Relaxed surfaces of NiAs2O4 (P42/mbc)

Miller indices refer to the conventional cell with roughly a = 8.2 Å, c = 5.6 Å. A slab's termination, or an adsorbate's site, needn't be the most stable one. Unless it was free, the lattice is the bulk crystal's, which may come from another functional.

A (201) slab (32 As, 16 Ni and 64 O atoms), relaxed in r2SCAN+U:
112
Lattice="8.263 0 0 0 13.9855 0 0 0 28.1828" pbc="T T F"
As 3.776 6.44 7.152
As 0.352 13.433 7.152
O 1.68 0.572 7.575
O 2.447 7.563 7.576
O 5.253 1.731 8.056
O 7.14 8.724 8.057
O 3.362 5.054 8.154
O 0.768 12.048 8.154
As 6.919 1.796 8.438
Ni 4.178 3.265 8.388
O 5.091 6.986 8.354
As 5.474 8.789 8.437
Ni 8.216 10.258 8.388
O 7.301 13.978 8.355
As 2.516 0.607 9.194
As 1.614 7.6 9.195
O 2.633 2.49 9.426
O 1.497 9.483 9.426
O 5.344 4.034 9.766
O 7.05 11.026 9.767
Ni 4.144 5.65 9.948
Ni 8.25 12.642 9.949
O 1.117 0.298 10.123
O 3.014 7.291 10.123
O 6.835 1.893 10.333
As 1.453 3.626 10.35
O 5.558 8.886 10.332
As 2.678 10.618 10.35
As 5.646 3.02 11.165
O 2.731 4.677 11.176
As 6.748 10.012 11.165
O 1.4 11.67 11.176
Ni 0.014 0.949 11.615
O 5.086 6.171 11.631
Ni 4.117 7.942 11.615
O 7.308 13.164 11.631
O 1.146 2.613 11.712
O 2.985 9.606 11.712
As 6.795 6.031 11.869
As 5.599 13.023 11.869
O 6.837 4.179 12.005
O 5.558 11.172 12.005
O 1.385 0.017 12.942
O 2.746 7.009 12.942
As 2.666 5.156 12.997
As 1.466 12.149 12.997
O 7.105 1.614 13.102
O 5.289 8.607 13.102
O 0.949 5.037 13.199
O 3.183 12.029 13.199
Ni 0.007 3.254 13.256
Ni 4.125 10.247 13.256
As 2.656 1.146 13.683
O 6.792 6.44 13.685
As 1.475 8.139 13.683
O 5.602 13.433 13.685
As 6.788 0.634 14.499
O 1.471 2.334 14.498
As 5.607 7.627 14.5
O 2.661 9.326 14.498
Ni 8.256 5.519 14.927
Ni 4.138 12.512 14.927
O 7.314 3.737 14.984
O 5.08 10.729 14.984
O 2.974 0.167 15.081
O 1.158 7.159 15.081
O 5.517 1.764 15.241
As 5.597 3.617 15.185
O 6.878 8.756 15.241
As 6.797 10.61 15.185
O 1.426 4.594 16.178
O 2.705 11.587 16.177
As 1.468 2.742 16.314
As 2.664 9.735 16.314
O 7.117 6.16 16.471
O 5.278 13.153 16.471
Ni 4.146 0.831 16.568
O 3.177 2.602 16.552
Ni 8.249 7.824 16.568
O 0.955 9.595 16.551
O 5.532 4.096 17.006
As 2.617 5.754 17.018
O 6.863 11.089 17.007
As 1.515 12.747 17.018
As 6.81 5.147 17.833
As 5.585 12.14 17.833
O 1.428 6.88 17.85
O 2.705 13.872 17.851
O 5.249 1.483 18.06
O 7.146 8.476 18.06
Ni 4.119 3.124 18.234
Ni 0.013 10.116 18.234
O 2.919 4.739 18.416
O 1.213 11.732 18.416
O 5.63 6.283 18.757
O 6.766 13.276 18.757
As 6.649 1.174 18.988
As 5.747 8.166 18.989
As 1.344 6.977 19.745
As 2.789 13.97 19.745
O 3.172 1.788 19.828
Ni 4.085 5.509 19.795
O 0.962 8.781 19.828
Ni 0.047 12.501 19.795
O 4.901 3.719 20.028
O 7.495 10.711 20.029
O 1.123 0.049 20.126
O 3.01 7.042 20.127
O 5.816 1.211 20.607
O 6.583 8.201 20.608
As 4.487 2.334 21.031
As 7.911 9.326 21.031
